Relaxed structures from a DFT study of randomly placed interstitial O atoms in TaSi2 (P6222); 3.2 per 100 lattice sites

They can include metastable forms, forms that only their symmetry keeps from distorting, and reference structures, such as a clean host or a free molecule. Many lattices were held, and may come from another functional. Learned potentials proposed many of the starting structures, and made any amorphous part.

A periodic cell (6 O, 126 Si and 63 Ta atoms), relaxed in PBEsol with the lattice free:
195
Lattice="-11.9683 4.1315 0.0061 2.4068 4.1498 -13.2628 -7.181 -12.4044 -6.6101" pbc="T T T"
Ta -10.76 -6.191 -18.78
Ta -6.008 -6.228 -18.801
Si -13.093 -4.791 -18.778
Si -8.342 -4.776 -18.829
Si -15.614 -3.518 -18.815
Si -7.259 -5.458 -16.689
Si -11.865 -2.796 -16.68
Ta -7.176 -8.271 -16.581
Si -9.585 -6.965 -16.583
Si -4.786 -6.993 -16.595
Si -11.966 -5.421 -16.563
Ta -14.363 -4.129 -16.609
Ta -9.563 -4.128 -16.601
Ta -4.769 -4.123 -16.581
Si -2.352 -2.833 -16.594
Si -9.535 -1.291 -16.575
Ta -11.926 0.025 -16.571
Si -7.17 -2.841 -16.55
Si -4.737 -1.381 -16.538
Si -14.268 -1.293 -16.507
Ta -7.147 0.001 -16.538
O -5.393 1.141 -15.449
Si -6.013 -5.152 -14.671
Si -13.097 -3.172 -14.648
Si -8.426 -8.924 -14.375
Si -5.917 -7.658 -14.359
Ta -13.172 -6.181 -14.364
Ta -8.385 -6.207 -14.395
Si -15.62 -4.824 -14.393
Si -10.761 -4.809 -14.375
Si -8.373 -3.458 -14.369
Si -3.492 -3.452 -14.384
Ta -15.536 -2.077 -14.395
Ta -10.749 -2.066 -14.377
Ta -5.961 -2.073 -14.358
Si -8.452 -0.654 -14.357
Si -3.585 -0.693 -14.355
Si -10.709 0.676 -14.354
Ta -13.138 2.078 -14.358
Ta -3.595 2.088 -14.359
Si -10.725 -7.608 -14.348
Si -13.18 -0.606 -14.331
Si -1.15 0.662 -14.342
Ta -8.385 2.08 -14.326
Si -10.82 3.488 -14.344
Si -6.03 3.516 -14.343
Si -8.311 4.803 -14.348
Si -6.181 0.51 -14.089
O -13.238 -4.152 -13.269
O -5.919 -4.177 -13.293
Si -5.923 -8.915 -12.164
Si -13.233 -7.644 -12.153
Si -8.423 -7.599 -12.183
Ta -5.983 -6.179 -12.186
Si -8.385 -4.812 -12.176
Si -3.499 -4.787 -12.194
Si -15.606 -3.493 -12.196
Si -10.761 -3.454 -12.163
Ta -13.147 -2.087 -12.186
Si -10.702 -0.661 -12.154
Si -3.636 0.68 -12.16
Ta -1.208 2.077 -12.163
Si -3.542 3.486 -12.156
Si 1.241 3.469 -12.172
Si -10.812 4.802 -12.155
Si -1.247 4.799 -12.174
Ta -8.369 6.208 -12.161
Si -10.713 -8.918 -12.133
Ta -15.586 -6.217 -12.135
Ta -10.76 -6.185 -12.132
Ta -8.363 -2.073 -12.136
Ta -3.535 -2.038 -12.134
Si -1.119 -0.649 -12.148
Si -13.19 0.663 -12.145
Si -8.432 0.668 -12.106
Ta -10.761 2.064 -12.148
Ta -5.971 2.09 -12.112
Si -8.31 3.488 -12.136
Si -6.027 4.821 -12.145
Si -5.903 -3.176 -11.954
Si -5.862 -0.655 -12.037
Si -13.13 -5.116 -11.881
Si -4.724 -6.939 -10.079
Si -14.378 -1.346 -10.051
Ta -7.192 -8.254 -9.999
Si -7.18 -5.395 -9.973
Ta -9.639 -4.201 -9.965
Si -11.966 -2.857 -9.976
Si -7.148 -2.827 -10.043
Ta -11.952 -0.006 -9.962
Si 0.003 1.332 -9.964
Si -2.399 2.819 -9.957
Si -9.583 6.933 -9.966
Si -7.186 -11.059 -9.936
Si -9.587 -9.594 -9.943
Ta -11.977 -8.271 -9.931
Si -14.379 -6.964 -9.918
Si -9.57 -6.976 -9.943
Si -16.759 -5.43 -9.924
Ta -14.368 -4.134 -9.926
Ta -4.745 -4.135 -9.933
Si -2.365 -2.819 -9.941
Si -9.557 -1.303 -9.911
Si -4.76 -1.316 -9.885
Ta -7.161 0.045 -9.912
Ta -2.371 -0.004 -9.942
Si -9.571 1.332 -9.92
Si -4.767 1.339 -9.922
Si -11.943 2.824 -9.949
Si -7.178 2.824 -9.931
Ta -9.566 4.146 -9.946
Ta -4.785 4.157 -9.937
Si -7.17 5.468 -9.949
Si -11.919 -5.491 -9.85
O -7.556 -2.902 -8.421
Si -5.92 -7.363 -8.034
Si -13.255 -0.806 -7.961
Si -8.457 -8.937 -7.755
Si -5.964 -4.865 -7.751
Ta -15.55 -2.09 -7.765
Ta -1.194 -1.975 -7.772
Si -1.131 0.693 -7.757
Ta 1.194 2.074 -7.754
Ta -10.78 -10.342 -7.733
Ta -6 -10.328 -7.74
Si -13.227 -8.946 -7.737
Si -15.521 -7.621 -7.717
Si -10.729 -7.614 -7.73
Ta -13.188 -6.22 -7.717
Ta -8.398 -6.186 -7.749
Si -15.566 -4.821 -7.732
Si -10.901 -4.83 -7.706
Si -13.112 -3.466 -7.723
Si -3.498 -3.477 -7.726
Ta -10.774 -2.088 -7.728
Ta -5.868 -2.009 -7.651
Si -8.429 -0.608 -7.687
Si -3.595 -0.608 -7.712
Si -10.719 0.659 -7.711
Si -5.912 0.684 -7.723
Ta -8.374 2.088 -7.721
Ta -3.577 2.092 -7.727
Si -10.811 3.491 -7.741
Si -6.031 3.496 -7.737
Si -8.32 4.803 -7.741
Si -8.733 -3.635 -7.475
O -6.092 -8.248 -6.604
O -13.082 -0.249 -6.371
Si -13.193 -7.636 -5.558
Si -6.029 -3.574 -5.623
Si -1.137 -0.561 -5.555
Si -8.477 -7.627 -5.52
Ta -5.992 -6.254 -5.518
Ta -15.558 -6.204 -5.525
Ta -10.767 -6.208 -5.498
Si -13.106 -4.817 -5.524
Si -3.627 -4.843 -5.534
Si -15.539 -3.482 -5.521
Si -10.826 -3.471 -5.463
Ta -13.153 -2.139 -5.459
Ta -3.598 -2.073 -5.536
Ta -8.393 -2.038 -5.471
Si -10.685 -0.654 -5.478
Si -5.919 -0.618 -5.514
Si -8.441 0.683 -5.504
Si -3.633 0.697 -5.506
Ta -10.759 2.108 -5.518
Ta -5.986 2.077 -5.518
Ta -1.183 2.107 -5.54
Si -8.337 3.483 -5.521
Si -10.815 4.822 -5.522
Si -8.267 -4.844 -5.427
Si -5.965 -9.283 -5.267
Si -13.15 1.043 -5.289
Si -6.893 -2.65 -3.568
Ta -4.794 -4.161 -3.319
Si -11.948 -2.809 -3.271
Si -2.457 -2.814 -3.251
Si -14.337 -1.293 -3.314
Si -9.571 -1.288 -3.282
Si -4.759 -1.278 -3.302
Ta -11.954 0.021 -3.25
Ta -2.389 0.012 -3.314
Ta -7.168 0.052 -3.311
Si -9.585 1.33 -3.3
Si -4.784 1.347 -3.318
Si -11.97 2.834 -3.3
Si -7.191 2.819 -3.315
Ta -9.585 4.158 -3.307
Ta -1.209 -2.068 -1.107
Si -3.654 -0.665 -1.101
Si -5.935 0.655 -1.099
Si -1.146 0.656 -1.126
Ta -8.393 2.075 -1.104
Si -10.828 3.474 -1.115

A periodic cell (6 O, 126 Si and 63 Ta atoms), relaxed in PBEsol with the lattice free:
195
Lattice="-2.3767 4.1639 13.2392 11.9718 -4.1339 6.6257 7.1857 12.4471 0.0241" pbc="T T T"
Si 1.111 0.673 1.091
Ta 3.578 2.069 1.124
Ta 5.97 6.222 1.118
Si 3.534 4.767 1.15
Si 5.925 9.026 1.193
Si 4.726 -1.304 3.229
Si 7.099 11.095 3.218
Ta 2.391 0.003 3.253
Si 0.018 1.277 3.317
Si 4.809 1.294 3.321
Si 2.397 2.82 3.331
Si 7.195 2.845 3.27
Ta 4.797 4.131 3.319
Si 2.408 5.476 3.317
Si 7.186 5.485 3.302
Si 4.791 6.963 3.32
Si 9.572 6.988 3.315
Ta 7.187 8.302 3.318
Si 4.76 9.614 3.334
Si 9.584 9.618 3.289
Si 5.986 -1.024 5.291
Si 8.327 11.516 5.25
Si 8.486 0.783 5.374
Ta 5.993 2.171 5.45
Ta 8.378 -2.085 5.475
Si 10.67 -0.631 5.534
Si 3.59 0.724 5.484
Ta 1.219 2.069 5.53
Ta 10.775 2.094 5.508
Si 3.55 3.503 5.524
Si 8.331 3.517 5.485
Si 13.08 3.5 5.542
Si 1.276 4.809 5.53
Si 6.05 4.84 5.515
Si 10.806 4.817 5.515
Ta 3.6 6.225 5.518
Ta 8.376 6.239 5.496
Ta 13.183 6.206 5.518
Si 5.937 7.628 5.498
Si 10.725 7.637 5.502
Si 15.512 7.628 5.528
Si 3.638 8.937 5.519
Si 8.446 8.96 5.486
Ta 5.969 10.39 5.517
Ta 10.801 10.362 5.518
Si 13.225 8.885 5.556
Si 5.996 13.131 5.563
O 6.114 0.298 6.352
O 8.488 12.46 6.652
Si 8.114 -0.479 7.426
Si 8.395 7.729 7.616
Ta 10.74 -2.058 7.732
Si 10.778 0.722 7.729
Ta 8.428 2.131 7.717
Ta 13.181 2.08 7.741
Si 6.061 3.488 7.719
Si 10.849 3.507 7.717
Si 1.289 3.553 7.73
Si 3.581 4.842 7.729
Si 8.339 4.824 7.693
Si 13.129 4.817 7.742
Ta 1.207 6.231 7.729
Ta 6.018 6.236 7.716
Ta 10.786 6.226 7.684
Ta 15.552 6.228 7.736
Si 3.685 7.636 7.718
Si 17.974 7.688 7.721
Si 5.956 8.944 7.704
Si 10.692 8.946 7.745
Si 15.497 8.939 7.725
Ta 3.696 10.325 7.659
Ta 8.411 10.411 7.705
Si 6.032 11.77 7.726
Si 10.866 11.798 7.749
Si 13.206 -0.666 7.759
Ta 3.624 2.131 7.757
Si 15.623 3.506 7.771
Si 13.21 7.602 7.757
Ta 13.106 10.26 7.801
Ta 6.018 14.544 7.797
Si 5.849 0.788 7.963
Si 8.392 13.454 8.029
O 8.931 -1.106 8.789
Si 9.304 6.79 9.628
Ta 7.21 -0.034 9.924
Si 9.605 1.373 9.94
Si 7.198 2.825 9.933
Si 11.98 2.835 9.949
Ta 9.579 4.113 9.917
Ta 0.027 4.188 9.944
Ta 4.814 4.163 9.937
Ta 14.365 4.156 9.946
Si 7.175 5.446 9.939
Si 2.422 5.47 9.933
Si 11.982 5.471 9.923
Si 4.832 6.973 9.926
Si 14.368 6.979 9.948
Ta 2.415 8.192 9.945
Ta 7.213 8.326 9.901
Ta 11.979 8.31 9.934
Si 4.838 9.591 9.912
Si 14.369 9.591 9.942
Si 9.573 9.705 9.933
Si 7.224 11.194 9.921
Ta 4.939 12.581 9.871
Ta 11.982 0.005 9.975
Si 4.753 1.364 10.038
Si 2.423 2.877 9.969
Ta 16.759 8.28 9.966
Si 11.996 11.141 9.973
Ta 9.626 12.468 9.999
Si 7.189 13.837 10.075
Si 9.835 -1.446 10.197
O 3.35 11.632 10.692
O 10.204 7.178 11.002
Si 8.469 0.676 12.138
Ta 6.028 2.095 12.142
Si -1.221 3.523 12.137
Si 8.357 3.51 12.135
Si 13.126 3.496 12.147
Si 1.271 4.848 12.144
Si 6.078 4.833 12.138
Si 10.853 4.804 12.149
Ta 3.634 6.244 12.132
Ta 13.185 6.225 12.13
Ta 8.415 6.253 12.126
Si 5.962 7.669 12.122
Si 3.677 8.97 12.141
Si 8.402 9.042 12.132
Si 13.267 9.006 12.11
Ta 6.03 10.396 12.141
Ta 10.801 2.086 12.162
Si 3.574 3.521 12.152
Si 1.136 7.648 12.174
Si 15.484 7.671 12.187
Ta 10.782 10.406 12.17
Ta 15.575 10.404 12.181
Si 8.341 11.82 12.158
Si 13.142 11.822 12.163
Si 6.018 13.109 12.192
Si 10.838 13.14 12.199
Ta 8.418 14.563 12.183
Si 10.787 -0.582 12.258
Si 10.914 7.819 12.391
Si 3.576 11.908 12.358
Si 12.91 7.784 14.202
Si 8.452 -0.601 14.348
Si 5.96 0.699 14.337
Ta 3.608 2.106 14.341
Ta 8.408 2.115 14.341
Si 1.257 3.523 14.307
Si 6.067 3.515 14.33
Si 3.547 4.847 14.326
Si 8.355 4.84 14.318
Si 13.135 4.794 14.335
Ta 6.018 6.261 14.313
Si 3.655 7.652 14.338
Si 8.46 7.68 14.324
Si 5.938 8.99 14.333
Si 8.346 13.129 14.347
Ta 5.997 14.546 14.345
Si 10.739 0.727 14.398
Si 10.848 3.518 14.354
Ta 10.788 6.252 14.381
Si 15.62 9.086 14.379
Ta 8.376 10.409 14.362
Ta 13.164 10.405 14.372
Si 6.051 11.805 14.365
Si 10.846 11.836 14.369
Si 10.666 9.09 14.466
O 14.129 7.286 15.275
Si 7.195 2.872 16.529
Ta 4.822 4.174 16.473
Si 7.244 5.523 16.487
Ta 7.199 8.337 16.526
Si 11.997 13.793 16.541
Si 9.582 1.388 16.564
Si 11.973 2.828 16.57
Ta 9.576 4.161 16.55
Si 11.897 5.436 16.595
Si 9.58 7.026 16.558
Ta 11.918 8.402 16.623
Si 9.549 9.678 16.6
Si 14.363 9.839 16.585
Si 11.975 11.177 16.572
Si 16.785 11.218 16.596
Ta 9.591 12.483 16.556
Ta 14.383 12.503 16.571
Si 14.16 6.484 16.729
Si 8.448 0.715 18.752
Ta 10.758 2.113 18.778
Si 10.779 4.806 18.788
Si 13.253 8.966 18.768
Ta 15.596 10.428 18.793
Ta 13.008 6.226 18.893

A periodic cell (6 O, 126 Si and 63 Ta atoms), relaxed in PBEsol with the lattice free:
195
Lattice="-4.7623 0.0366 13.2324 11.9811 -4.1397 6.6322 7.1653 12.4193 0.0427" pbc="T T T"
Si 1.166 0.612 1.072
Si 3.552 4.849 1.114
Ta 3.621 2.186 1.182
Ta 5.989 6.196 1.167
Ta 8.306 10.305 1.179
Si 5.892 9.004 1.264
Si 0.277 1.571 3.159
Ta 2.403 0.012 3.34
Ta 7.19 0.009 3.323
Si 4.814 1.349 3.344
Si 7.196 2.828 3.328
Ta 4.799 4.156 3.324
Si 2.401 5.472 3.297
Si 7.199 5.458 3.347
Si 4.78 6.959 3.339
Si 9.587 6.981 3.345
Si 4.863 -1.351 3.43
Si 2.455 2.889 3.369
Ta 7.182 8.276 3.391
Ta 11.969 8.288 3.381
Si 4.768 9.562 3.392
Si 7.181 10.994 3.39
Si 9.499 9.608 3.478
Ta 8.379 -2.055 5.53
Si 1.181 -0.653 5.539
Si 10.715 -0.649 5.532
Si 3.677 0.668 5.534
Si 8.439 0.676 5.527
Ta 6.009 2.083 5.535
Ta 10.777 2.074 5.519
Si 3.593 3.489 5.545
Si 8.34 3.485 5.525
Si 13.098 3.489 5.517
Si 1.268 4.758 5.533
Si 6.055 4.799 5.537
Si 10.815 4.816 5.524
Ta 3.618 6.186 5.527
Ta 8.382 6.216 5.548
Ta 13.144 6.218 5.529
Si 13.207 8.978 5.539
Si 5.971 -0.627 5.555
Ta 1.314 2.095 5.59
Si 5.921 7.607 5.557
Si 10.706 7.625 5.561
Si 15.483 7.642 5.576
Si 3.657 8.924 5.565
Si 8.417 8.922 5.62
Ta 6.022 10.318 5.609
Ta 10.764 10.363 5.604
Si -0.984 0.568 5.735
Ta 5.979 -2.055 7.718
Ta 10.766 -2.04 7.701
Si 8.431 -0.636 7.727
Si 13.241 -0.631 7.743
Si 1.189 0.671 7.747
Si 5.938 0.683 7.745
Si 10.725 0.67 7.722
Ta -1.173 2.096 7.748
Ta 3.592 2.083 7.74
Ta 8.382 2.084 7.733
Ta 13.189 2.088 7.709
Si 1.268 3.519 7.745
Si 6.044 3.486 7.742
Si 10.794 3.494 7.691
Si 15.651 3.483 7.741
Si 3.548 4.806 7.738
Si 8.325 4.802 7.731
Si 13.088 4.797 7.714
Ta 1.218 6.236 7.689
Ta 5.983 6.203 7.732
Ta 10.762 6.206 7.749
Si 3.64 7.628 7.734
Si 13.142 7.679 7.656
Si 3.664 -0.649 7.75
Ta 15.559 6.223 7.774
Si 8.421 7.598 7.769
Si 17.998 7.665 7.835
Si 5.922 8.922 7.776
Si 10.701 8.938 7.771
Si 15.452 8.947 7.762
Ta 3.601 10.368 7.827
Ta 8.372 10.361 7.797
Si 6.043 11.705 7.886
Si 14.067 6.796 9.709
Si 11.899 2.8 9.827
Si 7.166 -2.761 9.928
Si 4.803 -1.304 9.938
Si 9.54 -1.281 9.923
Ta -2.407 0.024 9.936
Ta 2.423 0.017 9.937
Ta 7.185 0.019 9.942
Ta 11.978 0.03 9.937
Si 0.049 1.321 9.915
Si 4.803 1.344 9.946
Si 9.568 1.314 9.922
Si 2.408 2.838 9.948
Si 7.184 2.822 9.937
Ta 4.795 4.144 9.944
Ta 9.569 4.134 9.922
Ta 14.369 4.112 9.902
Ta 0.001 4.155 9.913
Si 2.404 5.449 9.925
Si 7.194 5.453 9.926
Si 4.712 6.936 9.855
Si 11.947 5.403 9.962
Si 9.578 6.968 9.95
Ta 16.566 8.16 9.951
Ta 2.384 8.257 9.983
Ta 7.198 8.299 9.952
Ta 11.967 8.269 9.966
Si 4.771 9.554 9.981
Si 9.595 9.614 9.978
Si 7.191 11.117 10.041
O 10.991 -3.251 10.694
O 0.655 7.192 11.039
O 14.99 7.136 11.134
Si 13.137 3.176 11.877
Si 5.961 7.301 11.896
Si -1.202 1.055 12.015
Ta 3.635 -2.056 12.15
Si 10.733 -0.681 12.13
Si 3.668 0.688 12.146
Si 8.434 0.68 12.148
Ta 1.221 2.088 12.144
Ta 6.002 2.087 12.147
Ta 10.772 2.084 12.11
Si 3.558 3.497 12.146
Si 8.341 3.484 12.133
Si 10.785 4.849 12.116
Ta 8.417 6.202 12.15
Ta 6.038 10.153 12.144
Ta 8.335 -2.029 12.182
Si 1.302 -0.683 12.158
Si 5.951 -0.633 12.151
Si -1.233 3.611 12.171
Si 1.273 4.808 12.153
Si 6.063 4.767 12.16
Ta 3.632 6.211 12.161
Ta 13.193 6.205 12.184
Si 10.737 7.638 12.17
Si 8.499 8.942 12.178
Si 3.636 8.968 12.173
Si 13.182 8.987 12.191
Si 3.486 11.769 12.17
Si 1.38 7.804 12.454
Si 15.835 7.809 12.483
O -1.238 -0.396 12.894
O 13.26 4.188 13.248
O 6.113 8.283 13.31
Si 10.7 3.56 14.242
Si 1.189 0.718 14.341
Si 10.735 0.673 14.321
Ta 8.393 2.1 14.347
Ta 6.019 -2.024 14.366
Si 3.688 -0.617 14.354
Si 8.454 -0.617 14.366
Si 5.96 0.699 14.358
Ta 3.623 2.105 14.351
Si 1.288 3.51 14.355
Si 6.048 3.509 14.357
Si 3.561 4.825 14.361
Si 8.31 4.833 14.359
Ta 6.005 6.247 14.363
Ta 10.801 6.248 14.359
Si 3.605 7.616 14.403
Si 8.469 7.653 14.387
Si 13.268 7.687 14.375
Si 10.754 8.968 14.395
Ta 8.451 10.397 14.424
Si 8.333 -3.368 14.478
Si -0.933 -0.537 14.564
Si 13.09 5.097 14.681
Si 5.947 9.341 14.664
Si 11.735 2.764 16.255
Ta 4.819 4.195 16.547
Si 7.174 -2.766 16.611
Si 4.813 -1.274 16.562
Si 9.586 -1.284 16.567
Ta 7.202 0.041 16.564
Si 9.581 1.346 16.562
Si 4.815 1.363 16.553
Si 7.198 2.856 16.553
Ta 9.583 4.194 16.563
Si 7.189 5.513 16.563
Si 9.59 7.017 16.582
Si 14.351 7.004 16.632
Ta 11.98 8.322 16.609
Si 9.618 9.638 16.597
Si 11.873 5.589 16.703
Si 6.051 -3.443 18.776
Ta 8.394 -2.01 18.782
Si 8.459 0.723 18.758
Ta 10.815 2.133 18.752
Si 10.761 4.877 18.819
Ta 13.157 6.257 18.858
